Computed properties of Ca2Al3Se6 (C2/m)

This crystal was derived from Ca2Sc3S6 (C2/m; itself a constructed crystal) by replacing S by Se, then replacing Sc by Al.

We optimised the atoms and lattice with plane-wave r2SCAN, keeping the symmetry. For comparison we relaxed it with the hybrid HSE06 and PBEsol.

Computing times, on virtual CPUs of a shared AMD EPYC server
Method | k-points | One run
r2SCAN | 6×6×5 | 92 s on 1 CPU
PBEsol | 6×6×5 | 57 s on 1 CPU
r2SCAN+D3(BJ)-ATM | 6×6×5 | 74 s on 1 CPU
HSE06 | 6×6×5 | 59 s on 8 CPUs
One run is the wall time to compute the 11-atom cell from scratch, at fixed geometry with those k-points, plus any analysis of its bands, orbitals and charges, which differs between methods.

HSE06 tends to make a metal's bands too wide and its moments too large, so a GGA is often nearer to measurement. The density of states is a broadened average over interpolated bands, and can be 20% or more from the value at the Fermi level itself.

data_Ca2Al3Se6
_symmetry_space_group_name_H-M 'C2/m'
_symmetry_Int_Tables_number 12
_cell_length_a 6.588
_cell_length_b 11.43
_cell_length_c 7.123
_cell_angle_alpha 90
_cell_angle_beta 108.25
_cell_angle_gamma 90
loop_
_atom_site_label
_atom_site_fract_x
_atom_site_fract_y
_atom_site_fract_z
Se1 0.2591 0 0.2945
Se2 0.2622 0.3325 0.2865
Ca1 0 0.1653 0
Al1 0 0 0.5
Al2 0 0.3277 0.5

Property | Method and value
Formation energy (eV/atom) | r2SCAN gives −1.270, HSE06 gives −1.227, PBEsol gives −1.131
Volume per atom (Å³) | r2SCAN gives 23.15, HSE06 gives 23.13, PBEsol gives 22.64
Bulk modulus (GPa) | r2SCAN gives 55, PBEsol gives 54
Density of states within 0.4 eV of E_F (states/eV per atom) | r2SCAN gives 0.35, HSE06 gives 0.29, PBEsol gives 0.35
Shear modulus (GPa) | r2SCAN gives 27, PBEsol gives 26
Debye temperature from elasticity (K) | r2SCAN gives 295, PBEsol gives 289

It has no band gap in r2SCAN, and the states at the Fermi level are mainly Al s and Se p. It has none in HSE06 either.

At 0 K, PBEsol finds no imaginary vibration at the zone centre.